Relaxed structures: Fm-3m Ag(111) on Fm-3m Mg2Si(111)

7 cells of Ag(111) on 3 of Mg2Si(111), with [2-31] along [1-21]; the film is strained by +1.4% and +1.4% in the plane and −0.9% along its normal. The learned potential PET-MAD placed the film on the substrate, for up to three pairs of terminations. DFT then relaxed up to 6 Å on each side of the interface, with the rest of the substrate held and the rest of the film rigid, and the same atoms of each slab alone.

The interface (Ag35Mg42Si21), relaxed in r2SCAN+rVV10:
98
Lattice="0 7.7426 0 -6.7053 -3.8713 0 0 0 48" pbc="T T F"
Mg -2.235 -1.288 6.587
Mg -4.47 2.583 6.587
Mg 0 2.583 6.587
Si -4.47 0.001 7.266
Si 0 0.001 7.266
Si -2.235 3.872 7.266
Mg -4.469 -2.58 8.257
Mg -6.704 1.291 8.257
Mg -2.234 1.291 8.257
Mg -6.704 -3.871 10.036
Mg -4.469 0 10.036
Mg -2.234 3.872 10.036
Si -4.47 -2.58 10.969
Si -2.235 1.291 10.969
Si 0.001 5.162 10.969
Mg -2.235 -1.29 11.865
Mg -4.47 2.581 11.865
Mg 0 2.581 11.865
Mg -4.47 -2.581 13.69
Mg -2.235 1.29 13.69
Mg 0 5.162 13.69
Si -2.235 -1.29 14.602
Si -4.47 2.581 14.602
Si 0 2.581 14.602
Mg -4.47 0 15.515
Mg 0 0 15.515
Mg -2.235 3.871 15.515
Mg -2.235 -1.29 17.34
Mg -4.47 2.581 17.34
Mg 0 2.581 17.34
Si -4.47 0 18.252
Si 0 0 18.252
Si -2.235 3.871 18.252
Mg -4.47 -2.581 19.165
Mg -2.235 1.29 19.165
Mg 0 5.162 19.165
Mg -4.47 0 20.99
Mg 0 0 20.99
Mg -2.235 3.871 20.99
Si -4.47 -2.581 21.902
Si -2.235 1.29 21.902
Si 0 5.162 21.902
Mg -2.235 -1.29 22.815
Mg -4.47 2.581 22.815
Mg 0 2.581 22.815
Mg -4.47 -2.581 24.64
Mg -2.235 1.29 24.64
Mg 0 5.162 24.64
Si -2.24 -1.291 25.54
Si -4.467 2.581 25.537
Si -0.004 2.583 25.555
Mg -0.001 7.737 26.443
Mg -4.475 0.005 26.456
Mg -2.239 3.875 26.469
Mg -4.461 2.59 28.247
Mg -2.25 -1.299 28.256
Mg -0.021 2.582 28.286
Si -4.483 -0.007 29.222
Si -0.015 0.004 29.177
Si -2.241 3.878 29.278
Mg -6.679 1.33 29.918
Mg -2.273 1.267 29.949
Mg -4.494 -2.593 29.951
Ag -4.504 0.988 31.907
Ag -6.396 3.344 31.884
Ag -3.465 3.719 32.048
Ag -2.574 -1.179 32.088
Ag -5.469 -1.67 32.269
Ag -0.719 4.318 32.271
Ag -1.573 1.568 32.416
Ag -6.038 1.61 34.37
Ag -5.133 4.331 34.413
Ag -4.128 -0.585 34.476
Ag -1.253 -0.158 34.498
Ag -3.254 2.151 34.483
Ag -2.305 4.907 34.489
Ag -0.313 2.722 34.571
Ag -5.76 -0.077 36.792
Ag -2.886 0.476 36.792
Ag -0.012 1.029 36.792
Ag -4.802 2.688 36.792
Ag -1.928 3.242 36.792
Ag -3.844 5.454 36.792
Ag -0.97 6.007 36.792
Ag -5.438 -1.739 39.117
Ag -2.564 -1.185 39.117
Ag -4.48 1.027 39.117
Ag -1.606 1.58 39.117
Ag -6.396 3.239 39.117
Ag -3.522 3.792 39.117
Ag -0.648 4.345 39.117
Ag -4.163 -0.631 41.449
Ag -1.289 -0.078 41.449
Ag -6.079 1.581 41.449
Ag -3.205 2.134 41.449
Ag -0.331 2.687 41.449
Ag -5.121 4.346 41.449
Ag -2.247 4.899 41.449

The strained slab of Fm-3m Ag(111) alone (Ag35), relaxed in r2SCAN+rVV10:
35
Lattice="0 7.7426 0 -6.7053 -3.8713 0 0 0 22.4" pbc="T T F"
Ag -5.446 -1.727 6.548
Ag -2.574 -1.175 6.549
Ag -4.488 1.039 6.548
Ag -1.614 1.589 6.548
Ag -6.404 3.249 6.549
Ag -3.531 3.804 6.548
Ag -0.659 4.356 6.553
Ag -4.171 -0.618 8.879
Ag -1.296 -0.069 8.877
Ag -6.084 1.591 8.879
Ag -3.208 2.145 8.879
Ag -0.336 2.696 8.878
Ag -5.126 4.354 8.88
Ag -2.254 4.911 8.878
Ag -5.768 -0.067 11.195
Ag -2.894 0.486 11.195
Ag -0.021 1.039 11.195
Ag -4.81 2.698 11.195
Ag -1.936 3.251 11.195
Ag -3.852 5.463 11.195
Ag -0.978 6.016 11.195
Ag -5.446 -1.729 13.52
Ag -2.573 -1.176 13.52
Ag -4.488 1.036 13.52
Ag -1.615 1.589 13.52
Ag -6.404 3.248 13.52
Ag -3.53 3.802 13.52
Ag -0.657 4.355 13.52
Ag -4.172 -0.621 15.852
Ag -1.298 -0.068 15.852
Ag -6.087 1.591 15.852
Ag -3.214 2.144 15.852
Ag -0.34 2.697 15.852
Ag -5.13 4.356 15.852
Ag -2.256 4.909 15.852
